Relaxed point defects in GaAs (P42/mnm)

Each is one defect in a periodic cell, named by the atoms that it adds and removes. Nearby atoms may have rearranged, and its site needn't be the most stable one. Unless it was free, the lattice is the bulk crystal's, which may come from another functional.

As in place of one Ga atom (As49Ga47, charge +2), relaxed in r2SCAN:
96
Lattice="-13.8408 0 0 0 -13.8408 0 -6.9204 -6.9204 12.0279" pbc="T T T"
As -11.587 -11.717 0.005
As -4.696 -11.702 0.001
Ga -2.226 -11.608 0
As -11.577 -9.219 0.003
Ga -4.729 -9.228 0.001
As -9.084 -9.127 0.004
As -2.247 -9.124 0.001
As -4.679 -4.773 0
As -11.587 -4.726 0
Ga -2.2 -4.673 0
Ga -9.104 -4.644 0
Ga -4.679 -2.293 0.004
Ga -11.584 -2.243 0.001
As -9.11 -2.173 0
As -2.2 -2.192 0.001
Ga -5.646 -12.684 2.014
As -8.132 -12.581 2.011
As -1.257 -12.57 2.011
As -12.596 -8.218 2.014
As -5.691 -8.232 2
Ga -1.3 -8.124 1.984
Ga -12.585 -5.675 1.982
Ga -5.663 -5.745 2.001
As -1.212 -5.659 2.009
As -8.143 -5.617 2.011
As -12.579 -1.283 2.002
As -5.657 -1.316 2.01
Ga -8.13 -1.227 2.014
Ga -1.225 -1.213 2.002
Ga -12.64 -12.645 2.068
Ga -8.166 -8.077 2.071
Ga -11.596 -16.107 4.011
Ga -4.682 -16.131 4.025
As -16.043 -16.032 4.004
As -9.123 -16.02 4.019
As -11.595 -11.695 4.03
As -4.692 -11.692 4.019
Ga -16.06 -11.586 4.019
Ga -9.117 -11.595 4.004
Ga -11.574 -9.236 4.042
Ga -4.706 -9.217 4.01
As -16.056 -9.106 4.008
As -9.118 -9.115 4.034
As -11.605 -4.76 4.006
As -4.679 -4.771 4.003
Ga -16.046 -4.668 4.016
Ga -9.127 -4.654 4.019
As -12.585 -15.147 6.017
As -5.678 -15.137 6.029
Ga -15.059 -15.042 5.994
Ga -8.158 -15.037 6.022
Ga -12.591 -12.672 6.034
Ga -5.672 -12.657 6.025
As -15.065 -12.566 6.011
As -8.146 -12.564 6.009
As -12.597 -8.215 6
As -5.664 -8.226 6.015
Ga -15.077 -8.115 6.006
Ga -8.138 -8.121 6.036
Ga -12.594 -5.735 6.008
Ga -5.672 -5.75 5.996
As -15.067 -5.642 6.017
As -8.146 -5.646 6.012
Ga -4.656 -16.154 7.991
Ga -11.627 -16.138 8.023
As -16.039 -16.036 7.997
As -9.135 -16.029 8.021
As -11.6 -11.694 8.027
As -4.679 -11.679 8.023
Ga -16.042 -11.576 8.005
Ga -9.125 -11.59 8.006
Ga -11.6 -9.214 8.01
Ga -4.673 -9.184 8.021
As -16.041 -9.101 8.008
As -9.122 -9.112 8.026
As -11.608 -4.773 8.011
As -4.676 -4.775 8.002
Ga -16.038 -4.675 8.021
Ga -9.136 -4.669 8.006
Ga -19.56 -19.56 9.969
As -15.051 -19.501 10.014
As -8.177 -19.49 10.019
As -12.616 -15.154 10.029
As -19.52 -15.134 10.017
Ga -15.091 -14.996 9.963
Ga -8.223 -15.044 10.044
Ga -12.586 -12.667 10.03
Ga -19.507 -12.592 10.044
As -8.135 -12.578 10.019
As -15.065 -12.537 10.018
As -19.499 -8.199 10.027
As -12.576 -8.238 10.016
Ga -15.049 -8.146 10.013
Ga -8.144 -8.132 10.028
Ga -12.566 -5.764 10.016
Ga -15.996 -18.556 12.026

Ga in place of one As atom (As47Ga49, charge -2), relaxed in r2SCAN:
96
Lattice="-13.8408 0 0 0 -13.8408 0 -6.9204 -6.9204 12.0279" pbc="T T T"
Ga -11.646 -11.74 0.001
As -4.691 -11.703 0.001
Ga -2.206 -11.616 0.002
Ga -11.688 -9.333 0.004
Ga -4.69 -9.222 0.001
As -9.16 -9.106 0
As -2.205 -9.12 -0.001
As -11.634 -4.76 0.001
As -4.706 -4.771 0.001
Ga -9.156 -4.647 -0.001
Ga -11.659 -2.274 0
Ga -4.703 -2.289 0.001
As -9.167 -2.16 0
As -2.229 -2.183 0.001
Ga -12.586 -12.663 1.954
Ga -5.677 -12.667 2.022
As -1.259 -12.585 2.033
As -8.125 -12.536 2.002
As -12.584 -8.19 2.002
As -5.686 -8.236 2
Ga -8.174 -8.128 1.967
Ga -1.21 -8.133 2.006
Ga -5.692 -5.756 1.992
Ga -12.603 -5.739 2.021
As -8.168 -5.639 2.001
As -1.245 -5.643 2
As -12.63 -1.333 2.032
As -5.684 -1.311 2.003
Ga -8.17 -1.166 2.002
Ga -1.256 -1.212 2.022
Ga -11.647 -16.141 4.016
Ga -4.715 -16.137 4.008
As -16.078 -16.033 4.031
As -9.159 -16.015 4.002
As -11.64 -11.71 4.022
As -4.705 -11.687 4.028
Ga -16.077 -11.603 4.012
Ga -9.162 -11.596 3.998
Ga -11.642 -9.226 4
Ga -4.704 -9.206 4.009
As -16.063 -9.113 4.005
As -9.152 -9.105 3.991
As -11.618 -4.77 4.025
As -4.713 -4.777 3.985
Ga -16.075 -4.673 4.003
Ga -9.139 -4.657 4.007
As -5.693 -15.162 6.014
Ga -15.089 -15.05 6.035
As -12.604 -15.141 6.026
Ga -8.172 -15.049 6.013
Ga -12.59 -12.654 6.027
Ga -5.695 -12.682 6.014
As -15.075 -12.565 6.022
As -8.174 -12.568 6.016
As -12.611 -8.241 6.019
As -5.689 -8.222 6.005
Ga -15.092 -8.128 6.015
Ga -8.173 -8.125 5.993
Ga -12.613 -5.759 6.014
Ga -5.67 -5.736 6.003
As -15.092 -5.646 6.009
As -8.155 -5.64 6.005
Ga -11.62 -16.124 8.023
Ga -4.719 -16.145 8.033
As -16.071 -16.027 8.037
As -9.139 -16.034 8.025
As -11.629 -11.7 8.045
As -4.697 -11.696 8.001
Ga -16.06 -11.581 8.019
Ga -9.152 -11.594 8.024
Ga -11.633 -9.218 8.024
Ga -4.724 -9.226 8.011
As -16.078 -9.097 8.026
As -9.156 -9.113 7.998
As -11.621 -4.766 8.002
As -4.721 -4.789 8.009
Ga -16.082 -4.678 8.027
Ga -9.153 -4.684 8.019
Ga -12.592 -19.586 10.007
As -15.041 -19.459 10.025
As -8.174 -19.503 10.001
As -12.606 -15.156 10.029
As -19.5 -15.113 10.03
Ga -8.127 -15.052 10.022
Ga -19.522 -12.661 10.01
Ga -12.612 -12.677 10.038
As -15.089 -12.56 10.028
As -8.165 -12.562 10.028
As -19.553 -8.258 9.992
As -12.605 -8.229 10.026
Ga -15.092 -8.087 10.025
Ga -8.178 -8.131 10.007
Ga -19.5 -19.589 10.077
Ga -15.095 -15.049 10.061
Ga -16.17 -18.555 12.025
Ga -9.147 -11.58 12.027
